Relaxed surfaces of AuCu3H (Pm-3m)

Miller indices refer to the conventional cell with roughly a = 3.8 Å. A slab's termination, or an adsorbate's site, needn't be the most stable one. Unless it was free, the lattice is the bulk crystal's, which may come from another functional.

A (111) slab (12 Au, 36 Cu and 12 H atoms), relaxed in r2SCAN:
60
Lattice="5.3601 0 0 0 9.284 0 0 0 27.3495" pbc="T T F"
H 0 0.028 7.399
H 2.68 1.533 7.406
H 0 6.209 7.401
Cu 1.347 0.777 8.205
Cu 4.013 0.777 8.205
Cu 0 7.758 8.18
Cu 2.68 2.981 8.315
Au 0 3.135 8.313
Cu 1.27 5.477 8.295
Cu 4.09 5.477 8.295
Au 2.68 7.719 8.294
Au 2.68 4.65 10.321
Au 0 0.004 10.394
Cu 2.68 0.047 10.398
Cu 1.359 2.3 10.431
Cu 4.001 2.3 10.431
Cu 1.306 6.969 10.425
Cu 4.054 6.969 10.425
Cu 0 4.685 10.45
H 0 3.08 11.543
H 2.68 7.778 11.495
Cu 2.68 6.177 12.549
Cu 0 1.545 12.578
Au 2.68 1.542 12.604
Cu 1.36 3.881 12.557
Cu 4 3.881 12.557
Au 0 6.202 12.6
Cu 1.342 8.515 12.584
Cu 4.018 8.515 12.584
H 0 0.061 13.651
H 2.68 4.581 13.699
Au 0 3.1 14.745
Au 2.68 7.724 14.749
Cu 1.32 0.761 14.792
Cu 4.04 0.761 14.792
Cu 2.68 3.097 14.771
Cu 1.338 5.411 14.766
Cu 4.022 5.411 14.766
Cu 0 7.749 14.8
H 2.68 1.562 15.806
H 0 6.148 15.854
Cu 1.321 2.342 16.919
Cu 4.039 2.342 16.919
Cu 1.374 6.957 16.925
Cu 3.986 6.957 16.925
Cu 2.68 9.241 16.899
Cu 0 4.595 16.951
Au 2.68 4.638 16.956
Au 0 9.276 17.029
Au 2.68 1.507 19.037
Cu 0 1.661 19.034
Cu 1.333 3.865 19.145
Cu 4.027 3.865 19.145
Au 0 6.207 19.056
Cu 1.41 8.449 19.055
Cu 3.95 8.449 19.055
Cu 2.68 6.168 19.17
H 0 3.109 19.943
H 2.68 7.717 19.948
H 2.68 4.614 19.951

A (111) slab (6 Au, 18 Cu and 6 H atoms), relaxed in r2SCAN with the first 10 atoms held:
30
Lattice="5.3601 0 0 2.6801 4.642 0 0 0 26.2554" pbc="T T F"
H 2.68 1.547 11.487
Cu 1.34 0.774 12.581
Cu 4.02 0.774 12.581
Cu 2.68 3.095 12.581
Au 5.36 3.095 12.581
H 0 0 13.675
Au 2.68 1.547 14.769
Cu 5.36 1.547 14.769
Cu 4.02 3.868 14.769
Cu 6.7 3.868 14.769
H 0 0 7.432
H 5.36 3.095 7.409
Cu 5.36 1.565 8.204
Cu 4.035 3.86 8.204
Cu 6.685 3.86 8.204
Au 2.68 1.547 8.289
Au 0 0 10.399
Cu 4.05 2.339 10.405
Cu 6.67 2.339 10.405
Cu 5.36 4.607 10.405
H 5.36 3.095 15.805
Cu 2.68 0.021 16.915
Cu 1.358 2.31 16.915
Cu 4.002 2.31 16.915
Au 0 0 17.005
Cu 1.397 0.806 19.056
Cu 3.964 0.806 19.056
Cu 2.68 3.029 19.056
Au 5.36 3.095 19.065
H 2.68 1.547 19.941
